Relaxed structures from a DFT study of atomic N adsorbed on Ru(0001) precovered with 9.8 CH per nm²

They can include metastable forms and reference structures, such as a clean host or a free molecule. Learned potentials proposed many of the starting structures, and made any amorphous part.

A slab (C10H10NRu64), relaxed in rev-vdW-DF2 with the first 32 atoms held:
85
Lattice="10.8425 0 0 -5.4212 9.3898 0 0 0 22.5" pbc="T T F"
Ru 0 1.565 6
Ru 2.711 1.565 6
Ru 5.421 1.565 6
Ru 8.132 1.565 6
Ru -1.355 3.912 6
Ru 1.355 3.912 6
Ru 4.066 3.912 6
Ru 6.777 3.912 6
Ru -2.711 6.26 6
Ru 0 6.26 6
Ru 2.711 6.26 6
Ru 5.421 6.26 6
Ru -4.066 8.607 6
Ru -1.355 8.607 6
Ru 1.355 8.607 6
Ru 4.066 8.607 6
Ru 1.355 0.783 8.138
Ru 4.066 0.783 8.138
Ru 6.777 0.783 8.138
Ru 9.487 0.783 8.138
Ru 0 3.13 8.138
Ru 2.711 3.13 8.138
Ru 5.421 3.13 8.138
Ru 8.132 3.13 8.138
Ru -1.355 5.477 8.138
Ru 1.355 5.477 8.138
Ru 4.066 5.477 8.138
Ru 6.777 5.477 8.138
Ru -2.711 7.825 8.138
Ru 0 7.825 8.138
Ru 2.711 7.825 8.138
Ru 5.421 7.825 8.138
Ru 8.135 1.561 10.244
Ru 4.073 3.895 10.217
Ru -2.721 6.266 10.249
Ru 5.439 6.253 10.249
Ru -4.051 8.615 10.223
Ru 1.352 8.62 10.24
Ru 0.018 1.556 10.262
Ru 2.711 1.562 10.27
Ru 5.431 1.565 10.268
Ru -1.343 3.913 10.279
Ru 1.35 3.898 10.261
Ru 6.773 3.907 10.252
Ru 2.705 6.249 10.251
Ru -0.002 6.267 10.25
Ru -1.355 8.595 10.284
Ru 4.058 8.617 10.265
Ru 9.557 0.797 12.384
Ru 0.004 3.115 12.398
Ru 8.144 3.182 12.379
Ru 6.794 5.428 12.393
Ru -1.362 5.476 12.448
Ru 1.324 5.466 12.44
Ru 4.099 5.531 12.45
Ru 2.756 7.772 12.444
Ru 1.342 0.768 12.468
Ru 4.073 0.785 12.537
Ru 6.81 0.788 12.516
Ru 2.716 3.158 12.532
Ru 5.417 3.167 12.458
Ru -2.748 7.805 12.544
Ru 0.026 7.817 12.54
Ru 5.365 7.826 12.451
N 8.345 1.684 13.524
C 1.274 3.909 13.713
C -2.758 6.114 13.729
C 2.662 1.566 13.771
C 5.469 1.628 13.76
C 4.141 4.018 13.76
C 0.008 6.19 13.753
C 4.065 7.048 13.807
C -4.188 8.618 13.766
C -1.364 8.59 13.794
C 1.466 8.57 13.762
H 1.151 3.885 14.806
H -2.8 6.085 14.828
H 2.641 1.545 14.87
H 5.468 1.649 14.859
H 4.131 4.002 14.859
H -0.011 6.152 14.852
H 4.064 7.053 14.906
H -4.184 8.624 14.866
H -1.361 8.591 14.893
H 1.493 8.579 14.861

A slab (C10H10NRu64), relaxed in rev-vdW-DF2 with the first 32 atoms held:
85
Lattice="10.8425 0 0 -5.4212 9.3898 0 0 0 22.5" pbc="T T F"
Ru 0 1.565 6
Ru 2.711 1.565 6
Ru 5.421 1.565 6
Ru 8.132 1.565 6
Ru -1.355 3.912 6
Ru 1.355 3.912 6
Ru 4.066 3.912 6
Ru 6.777 3.912 6
Ru -2.711 6.26 6
Ru 0 6.26 6
Ru 2.711 6.26 6
Ru 5.421 6.26 6
Ru -4.066 8.607 6
Ru -1.355 8.607 6
Ru 1.355 8.607 6
Ru 4.066 8.607 6
Ru 1.355 0.783 8.138
Ru 4.066 0.783 8.138
Ru 6.777 0.783 8.138
Ru 9.487 0.783 8.138
Ru 0 3.13 8.138
Ru 2.711 3.13 8.138
Ru 5.421 3.13 8.138
Ru 8.132 3.13 8.138
Ru -1.355 5.477 8.138
Ru 1.355 5.477 8.138
Ru 4.066 5.477 8.138
Ru 6.777 5.477 8.138
Ru -2.711 7.825 8.138
Ru 0 7.825 8.138
Ru 2.711 7.825 8.138
Ru 5.421 7.825 8.138
Ru 2.721 1.548 10.218
Ru -1.358 3.923 10.24
Ru 4.077 3.903 10.242
Ru -0.005 6.269 10.217
Ru 4.077 8.601 10.242
Ru -0.001 1.557 10.254
Ru 5.421 1.56 10.252
Ru 8.144 1.566 10.285
Ru 1.344 3.906 10.254
Ru 6.771 3.918 10.258
Ru -2.707 6.251 10.285
Ru 2.711 6.276 10.264
Ru 5.435 6.275 10.251
Ru -4.079 8.61 10.295
Ru -1.357 8.605 10.253
Ru 1.352 8.606 10.269
Ru 6.747 0.791 12.312
Ru -0.038 3.113 12.442
Ru 5.422 3.084 12.379
Ru 2.73 3.179 12.444
Ru 4.013 5.428 12.438
Ru 1.402 5.466 12.447
Ru 2.649 7.84 12.395
Ru 1.364 0.815 12.544
Ru 4.084 0.82 12.464
Ru 9.463 0.795 12.454
Ru 8.12 3.118 12.451
Ru -1.329 5.468 12.537
Ru 6.748 5.452 12.542
Ru -2.708 7.827 12.542
Ru 0.029 7.824 12.454
Ru 5.392 7.808 12.539
N 3.843 8.627 13.589
C -0.03 1.607 13.748
C 6.713 3.741 13.727
C -1.24 8.674 13.748
C 2.798 1.669 13.759
C -1.358 3.85 13.751
C 2.704 4.697 13.803
C -2.711 6.241 13.795
C 5.319 6.188 13.767
C 0.126 6.282 13.755
C -4.073 8.614 13.795
H -0.133 1.581 14.842
H 6.658 3.721 14.825
H -1.382 3.808 14.849
H -1.268 8.664 14.848
H 2.795 1.659 14.859
H 2.714 4.701 14.902
H -2.712 6.236 14.895
H 5.272 6.195 14.865
H 0.11 6.29 14.854
H -4.1 8.604 14.894

A slab (C10H10NRu64), relaxed in rev-vdW-DF2 with the first 32 atoms held:
85
Lattice="10.8425 0 0 -5.4212 9.3898 0 0 0 22.5" pbc="T T F"
Ru 0 1.565 6
Ru 2.711 1.565 6
Ru 5.421 1.565 6
Ru 8.132 1.565 6
Ru -1.355 3.912 6
Ru 1.355 3.912 6
Ru 4.066 3.912 6
Ru 6.777 3.912 6
Ru -2.711 6.26 6
Ru 0 6.26 6
Ru 2.711 6.26 6
Ru 5.421 6.26 6
Ru -4.066 8.607 6
Ru -1.355 8.607 6
Ru 1.355 8.607 6
Ru 4.066 8.607 6
Ru 1.355 0.783 8.138
Ru 4.066 0.783 8.138
Ru 6.777 0.783 8.138
Ru 9.487 0.783 8.138
Ru 0 3.13 8.138
Ru 2.711 3.13 8.138
Ru 5.421 3.13 8.138
Ru 8.132 3.13 8.138
Ru -1.355 5.477 8.138
Ru 1.355 5.477 8.138
Ru 4.066 5.477 8.138
Ru 6.777 5.477 8.138
Ru -2.711 7.825 8.138
Ru 0 7.825 8.138
Ru 2.711 7.825 8.138
Ru 5.421 7.825 8.138
Ru 4.059 3.912 10.248
Ru -2.708 6.256 10.238
Ru 5.419 6.274 10.249
Ru 1.349 8.61 10.249
Ru 0.01 1.567 10.263
Ru 2.706 1.57 10.268
Ru 5.421 1.562 10.267
Ru 8.133 1.591 10.26
Ru -1.362 3.909 10.265
Ru 1.364 3.911 10.258
Ru 6.786 3.907 10.267
Ru -0.009 6.266 10.277
Ru 2.712 6.252 10.254
Ru -4.067 8.609 10.257
Ru -1.353 8.592 10.264
Ru 4.088 8.594 10.258
Ru 8.135 3.124 12.401
Ru -1.32 5.431 12.391
Ru 6.73 5.455 12.377
Ru 5.429 7.821 12.389
Ru 1.365 0.774 12.462
Ru 4.06 0.767 12.534
Ru 6.785 0.787 12.532
Ru 9.508 0.785 12.528
Ru -0.004 3.147 12.457
Ru 2.711 3.136 12.538
Ru 5.429 3.135 12.454
Ru 1.339 5.475 12.459
Ru 4.095 5.469 12.45
Ru -2.73 7.813 12.462
Ru 0.017 7.826 12.454
Ru 2.72 7.807 12.53
N -2.731 6.119 13.487
C 8.151 1.667 13.741
C 2.722 6.213 13.744
C -1.36 8.529 13.74
C 4.18 8.55 13.739
C 2.682 1.534 13.778
C 0.033 1.586 13.75
C 5.441 1.612 13.773
C 1.265 3.963 13.764
C 4.154 3.958 13.757
C 1.332 8.562 13.774
H 0.083 1.616 14.848
H 8.151 1.763 14.837
H 2.727 6.148 14.841
H -1.388 8.474 14.838
H 4.259 8.508 14.835
H 2.651 1.532 14.877
H 5.421 1.636 14.871
H 1.295 3.942 14.862
H 4.128 3.945 14.856
H 1.298 8.566 14.872
